Relaxed structures: La0.5Y0.5InO3/PbZrO3 on BiScO3(001)

Each layer is strained to the substrate's lattice, and an alloy is one ordered cell. In a superlattice, the layers' middles were held while the interfaces relaxed.

Bulk La0.5Y0.5InO3, strained in its (001) plane, started from a⁻a⁻c⁺ tilts (La0.5Y0.5InO3), relaxed in r2SCAN:
{"group": "P2_1/m", "cell": {"a": 5.697, "b": 8.281, "c": 5.697, "beta": 90.0}, "sites": [["In", "2a", 0, 0, 0], ["In", "2d", 0.5, 0, 0.5], ["La", "2e", 0.4886, 0.25, 0.0515], ["O", "2e", 0.1107, 0.75, 0.0656], ["O", "2e", 0.3583, 0.75, 0.5424], ["O", "4f", 0.1923, 0.0721, 0.3081], ["O", "4f", 0.3009, 0.065, 0.7988], ["Y", "2e", 0.0228, 0.25, 0.5542]]}

Bulk La0.5Y0.5InO3, strained in its (001) plane, started from a⁻a⁻c⁻ tilts (La0.5Y0.5InO3), relaxed in r2SCAN:
{"group": "Pmma", "cell": {"a": 8.416, "b": 5.697, "c": 5.697}, "sites": [["In", "2a", 0, 0, 0], ["In", "2d", 0, 0.5, 0.5], ["La", "2e", 0.25, 0, 0.48], ["O", "2e", 0.25, 0, 0.8827], ["O", "2f", 0.25, 0.5, 0.6468], ["O", "8l", 0.0786, 0.2563, 0.2452], ["Y", "2f", 0.25, 0.5, 0.0372]]}

A superlattice of the two layers (11 In, 5 La, 72 O, 13 Pb, 6 Y and 13 Zr atoms), relaxed in r2SCAN:
120
Lattice="5.697 0 0 0 5.697 0 0 0 50.2981" pbc="T T T"
Zr 2.779 2.836 0.001
In 0.003 5.647 0.011
O 4.019 1.269 0.542
O 4.506 3.978 0.562
Y 5.594 2.517 2.017
O 0.593 0.338 2.108
O 2.115 3.053 2.051
La 2.897 5.443 2.089
O 4.618 3.94 3.508
O 3.996 1.159 3.611
In 2.884 2.861 4.155
In 5.696 5.695 4.154
O 1.124 1.757 4.742
O 1.74 4.561 4.661
La 2.785 0.299 6.214
O 3.672 2.609 6.219
Y 0.145 3.153 6.21
O 5.072 5.318 6.209
O 1.096 1.755 7.683
O 1.714 4.551 7.742
In 0 0 8.281
In 2.849 2.849 8.281
O 3.983 1.146 8.819
O 4.601 3.942 8.878
O 0.631 0.374 10.351
Y 5.567 2.54 10.351
O 2.041 3.09 10.351
La 2.914 5.404 10.351
O 4.601 3.942 11.824
O 3.983 1.146 11.882
In 0 0 12.421
In 2.849 2.849 12.421
O 1.096 1.755 13.018
O 1.714 4.551 12.959
La 2.783 0.293 14.491
O 3.656 2.607 14.491
Y 0.13 3.157 14.491
O 5.066 5.323 14.491
O 1.097 1.745 15.951
O 1.703 4.545 16.028
In 5.688 0.003 16.573
In 2.838 2.844 16.575
O 3.956 1.128 17.091
O 4.584 3.943 17.213
O 0.613 0.379 18.647
O 2.02 3.096 18.649
La 2.899 5.399 18.638
Y 5.543 2.554 18.713
O 3.977 1.193 20.135
O 4.537 3.974 20.196
In 5.667 0.026 20.718
In 2.788 2.814 20.734
O 0.959 1.83 21.248
O 1.608 4.49 21.278
Pb 2.768 0.142 22.747
Y 0.085 3.202 22.76
O 3.556 2.822 22.852
O 5.196 5.42 22.865
O 1.065 1.782 24.386
O 1.585 4.461 24.45
Zr 2.888 2.86 24.824
Zr 5.662 0.075 24.859
O 3.946 1.136 25.221
O 4.541 4.015 25.187
O 0.371 0.008 26.983
O 2.495 2.898 26.982
Pb 5.696 2.851 26.995
Pb 2.872 5.6 27.047
O 3.982 1.134 28.878
O 4.562 3.995 28.858
Zr 0.019 0.017 29.104
Zr 2.839 2.851 29.096
O 1.137 1.717 29.357
O 1.717 4.564 29.358
Pb 2.876 0.107 31.245
O 3.187 2.804 31.232
Pb 5.672 2.967 31.247
O 5.366 5.64 31.231
O 1.129 1.718 33.132
O 1.72 4.567 33.132
Zr 0 0 33.359
Zr 2.849 2.849 33.359
O 3.977 1.13 33.586
O 4.568 3.979 33.586
O 0.331 0.048 35.476
Pb 0.021 2.746 35.476
O 2.518 2.897 35.476
Pb 2.828 5.595 35.476
O 3.977 1.13 37.367
O 4.568 3.979 37.367
Zr 0 0 37.594
Zr 2.849 2.849 37.594
O 1.129 1.718 37.82
O 1.72 4.567 37.82
Pb 2.869 0.102 39.711
O 3.179 2.8 39.711
Pb 5.676 2.951 39.711
O 5.366 5.649 39.711
O 1.114 1.726 41.6
O 1.715 4.573 41.593
Zr 2.839 2.847 41.828
Zr 5.69 5.692 41.831
O 3.972 1.137 42.054
O 4.554 3.986 42.05
O 0.328 0.076 43.942
Pb 0.004 2.702 43.943
O 2.487 2.915 43.94
Pb 2.816 5.573 43.94
O 3.997 1.185 45.779
O 4.504 4.028 45.809
Zr 2.833 2.835 46.052
Zr 5.667 5.672 46.068
O 1.107 1.732 46.266
O 1.705 4.583 46.279
Pb 2.813 5.666 48.145
O 5.341 0.162 48.16
Pb 5.671 2.701 48.173
O 3.114 2.871 48.198
O 1.022 1.846 50.11
O 1.87 4.687 50.078
